Relaxed surfaces of HgIn (R-3m)

Miller indices refer to the conventional cell with roughly a = 3.6 Å, c = 13.2 Å. A slab's termination, or an adsorbate's site, needn't be the most stable one. Unless it was free, the lattice is the bulk crystal's, which may come from another functional.

A (01-12) slab (6 Hg and 6 In atoms), relaxed in r2SCAN+rVV10:
12
Lattice="3.6496 0 0 0 4.7957 0 0 0 28.5361" pbc="T T F"
Hg 1.825 3.066 7.061
In 0 0.687 7.253
Hg 0 2.002 10.022
In 1.825 4.381 9.967
Hg 1.825 0.684 12.769
In 0 3.081 12.891
In 1.825 1.585 15.645
Hg 0 3.982 15.767
Hg 1.825 2.664 18.514
In 0 0.285 18.57
In 1.825 3.979 21.283
Hg 0 1.6 21.475
